Relaxed structures: Im-3m W(100) on I41/amd ZrSiO4(110)

8 cells of W(100) on 3 of ZrSiO4(110), with [011] along [1-10]; the film is strained by +4.6% and +0.6% in the plane and −1.7% along its normal. The learned potential PET-MAD placed the film on the substrate, for up to three pairs of terminations. DFT then relaxed up to 6 Å on each side of the interface, with the rest of the substrate held and the rest of the film rigid, and the same atoms of each slab alone.

The interface (O96Si24W64Zr24), relaxed in r2SCAN+rVV10:
208
Lattice="-7.8639 5.0422 0 -0.9175 -10.0844 0 0 0 44.8" pbc="T T F"
O -2.27 -8.991 7.132
O -1.866 -6.146 7.118
O -4.586 -3.949 7.132
O -4.182 -1.104 7.118
O -6.901 1.093 7.132
O -6.497 3.938 7.118
Si -2.075 -7.565 7.92
Si -4.39 -2.522 7.92
Si -6.706 2.52 7.92
Zr -6.01 -5.044 8.163
Zr -0.462 -5.044 8.163
Zr -2.777 -0.002 8.163
O -3.428 -7.848 8.863
O -0.733 -7.268 8.877
O -5.744 -2.806 8.863
O -3.048 -2.226 8.877
O -8.059 2.237 8.863
O -5.364 2.816 8.877
O -4.563 -5.456 9.572
O -7.46 -4.624 9.563
O -1.912 -4.624 9.563
O -6.878 -0.414 9.572
O -1.33 -0.414 9.572
O -4.227 0.418 9.563
Si -3.234 -5.042 10.419
Zr -7.165 -2.52 10.392
Zr -1.617 -2.52 10.392
Si -5.55 0.001 10.419
Si -0.001 0.001 10.419
Zr -3.932 2.522 10.392
O -1.053 -8.723 11.28
O -3.094 -6.405 11.275
O -3.369 -3.68 11.28
O -5.409 -1.363 11.275
O -5.684 1.362 11.28
O -7.724 3.679 11.275
O -5.868 -6.407 11.874
O -6.145 -3.678 11.872
O -0.597 -3.678 11.872
O -8.183 -1.365 11.874
O -2.635 -1.365 11.874
O -2.912 1.364 11.872
Zr -2.075 -7.563 12.74
Si -6.007 -5.042 12.74
Si -0.459 -5.042 12.74
Zr -4.391 -2.521 12.74
Si -2.774 0 12.74
Zr -6.706 2.521 12.74
O -7.311 -5.481 13.601
O -1.763 -5.481 13.601
O -4.703 -4.604 13.601
O -4.078 -0.438 13.601
O -7.018 0.438 13.601
O -1.47 0.438 13.601
O -3.545 -7.125 14.214
O -8.469 -2.959 14.214
O -2.921 -2.96 14.214
O -5.861 -2.083 14.214
O -0.312 -2.083 14.214
O -5.236 2.083 14.214
Zr -3.233 -5.042 15.075
Si -7.165 -2.521 15.075
Si -1.616 -2.521 15.075
Zr -5.548 0 15.075
Zr 0 0 15.075
Si -3.932 2.521 15.075
O -4.995 -6.195 15.937
O -7.019 -3.889 15.937
O -1.471 -3.889 15.937
O -7.311 -1.153 15.937
O -1.762 -1.153 15.937
O -3.786 1.153 15.937
O -1.929 -8.932 16.549
O -2.221 -6.195 16.549
O -4.245 -3.889 16.549
O -4.537 -1.153 16.549
O -6.56 1.153 16.549
O -6.852 3.889 16.549
Si -2.075 -7.563 17.411
Zr -6.007 -5.042 17.411
Zr -0.459 -5.042 17.411
Si -4.391 -2.521 17.411
Zr -2.774 0 17.411
Si -6.706 2.521 17.411
O -3.38 -8.002 18.272
O -0.771 -7.125 18.272
O -5.695 -2.959 18.272
O -3.086 -2.083 18.272
O -8.01 2.083 18.272
O -5.402 2.959 18.272
O -4.537 -5.481 18.885
O -7.477 -4.604 18.885
O -1.929 -4.604 18.885
O -6.853 -0.438 18.885
O -1.304 -0.438 18.885
O -4.244 0.438 18.885
Si -3.233 -5.042 19.746
Zr -7.165 -2.521 19.746
Zr -1.616 -2.521 19.746
Si -5.548 0 19.746
Si 0 0 19.746
Zr -3.932 2.521 19.746
O -1.057 -8.71 20.599
O -3.072 -6.408 20.606
O -3.394 -3.677 20.606
O -5.409 -1.374 20.599
O -5.701 1.361 20.617
O -7.711 3.681 20.617
O -5.85 -6.414 21.237
O -0.616 -3.671 21.237
O -2.615 -1.367 21.193
O -2.933 1.367 21.193
O -6.172 -3.688 21.254
O -8.158 -1.354 21.254
Si -2.774 0 22.045
Zr -2.045 -7.552 22.077
Si -5.999 -5.057 22.118
Si -0.467 -5.027 22.118
Zr -4.421 -2.532 22.077
Zr -6.706 2.521 22.087
O -4.062 -0.478 22.906
O -1.486 0.477 22.907
O -7.279 -5.531 22.993
O -1.743 -5.485 23.002
O -4.722 -4.599 23.003
O -7.05 0.49 22.993
O -3.51 -7.119 23.487
O -2.955 -2.966 23.487
O -8.437 -3.007 23.603
O -0.323 -2.067 23.577
O -5.893 -2.034 23.602
O -5.225 2.067 23.576
Si -1.703 -2.427 24.35
Si -3.844 2.425 24.35
Zr -5.514 0.009 24.358
Zr -0.034 -0.009 24.359
Zr -3.233 -5.043 24.477
Si -7.165 -2.52 24.502
O -1.921 -1.04 25.153
O -3.625 1.038 25.151
O -4.914 -6.291 25.255
O -1.552 -3.795 25.256
O -6.845 -3.873 25.371
O -7.482 -1.167 25.372
W -2.772 0.002 26.922
W -1.129 -6.481 27.003
W -5.339 -3.6 27.003
W -4.363 -6.853 27.129
W -8.201 -4.354 27.064
W -2.093 -3.223 27.13
W -6.125 -0.684 27.064
W -6.703 2.524 27.124
W -2.474 -8.239 28.448
W -3.986 -1.841 28.448
W -6.375 -5.71 28.499
W -3.23 -5.038 28.494
W -0.788 -1.258 28.455
W -7.949 0.673 28.499
W -4.753 1.264 28.454
W -7.163 -2.519 28.582
W -4.44 -6.955 30.099
W -1.273 -6.304 30.078
W -8.378 -4.421 30.093
W -5.187 -3.775 30.078
W -2.02 -3.124 30.1
W -5.946 -0.616 30.092
W -2.771 0.002 30.052
W -6.703 2.524 30.105
W -2.48 -8.198 31.591
W -6.395 -5.664 31.602
W -3.229 -5.039 31.598
W -7.161 -2.519 31.627
W -3.979 -1.88 31.591
W -0.802 -1.257 31.593
W -7.927 0.628 31.602
W -4.739 1.262 31.593
W -4.442 -6.93 33.186
W -1.264 -6.3 33.186
W -8.374 -4.409 33.186
W -5.196 -3.779 33.186
W -2.017 -3.149 33.186
W -5.949 -0.627 33.186
W -2.771 0.003 33.186
W -6.703 2.524 33.186
W -2.475 -8.19 34.693
W -6.407 -5.669 34.693
W -3.229 -5.039 34.693
W -7.161 -2.518 34.693
W -3.983 -1.887 34.693
W -0.804 -1.257 34.693
W -7.915 0.634 34.693
W -4.736 1.264 34.693
W -4.439 -6.928 36.334
W -1.26 -6.298 36.334
W -8.37 -4.407 36.334
W -5.192 -3.777 36.334
W -2.014 -3.147 36.334
W -5.946 -0.625 36.334
W -2.767 0.005 36.334
W -6.699 2.526 36.334
W -2.468 -8.192 37.663
W -6.4 -5.671 37.663
W -3.222 -5.04 37.663
W -7.154 -2.519 37.663
W -3.976 -1.889 37.663
W -0.797 -1.259 37.663
W -7.907 0.632 37.663
W -4.729 1.262 37.663

The strained slab of Im-3m W(100) alone (W64), relaxed in r2SCAN+rVV10:
64
Lattice="-7.8639 5.0422 0 -0.9175 -10.0844 0 0 0 24" pbc="T T F"
W -4.172 -7.096 6.711
W -1.536 -6.133 6.712
W -8.105 -4.576 6.712
W -5.467 -3.613 6.712
W -1.748 -3.315 6.712
W -5.68 -0.793 6.712
W -3.042 0.171 6.712
W -6.975 2.69 6.712
W -2.445 -8.218 8.141
W -6.377 -5.697 8.141
W -3.261 -5.012 8.142
W -7.193 -2.491 8.142
W -3.954 -1.915 8.142
W -0.837 -1.23 8.141
W -7.885 0.606 8.142
W -4.769 1.291 8.141
W -4.433 -6.931 9.706
W -1.274 -6.299 9.706
W -8.365 -4.41 9.706
W -5.206 -3.778 9.707
W -2.009 -3.149 9.706
W -5.94 -0.628 9.707
W -2.782 0.004 9.706
W -6.714 2.525 9.706
W -2.482 -8.188 11.243
W -6.415 -5.666 11.244
W -3.224 -5.042 11.243
W -7.156 -2.521 11.244
W -3.99 -1.884 11.244
W -0.799 -1.26 11.243
W -7.922 0.637 11.243
W -4.731 1.26 11.243
W -4.443 -6.93 12.82
W -1.264 -6.3 12.82
W -8.375 -4.409 12.82
W -5.196 -3.779 12.82
W -2.018 -3.148 12.82
W -5.95 -0.627 12.82
W -2.772 0.003 12.82
W -6.704 2.524 12.82
W -2.476 -8.19 14.328
W -6.408 -5.669 14.328
W -3.23 -5.038 14.328
W -7.162 -2.517 14.328
W -3.983 -1.887 14.328
W -0.805 -1.257 14.328
W -7.915 0.634 14.328
W -4.737 1.264 14.328
W -4.439 -6.928 15.968
W -1.261 -6.298 15.968
W -8.371 -4.407 15.968
W -5.193 -3.776 15.968
W -2.015 -3.146 15.968
W -5.946 -0.625 15.968
W -2.768 0.005 15.968
W -6.7 2.526 15.968
W -2.469 -8.191 17.297
W -6.401 -5.67 17.297
W -3.223 -5.04 17.297
W -7.155 -2.519 17.297
W -3.976 -1.889 17.297
W -0.798 -1.258 17.297
W -7.908 0.632 17.297
W -4.73 1.263 17.297
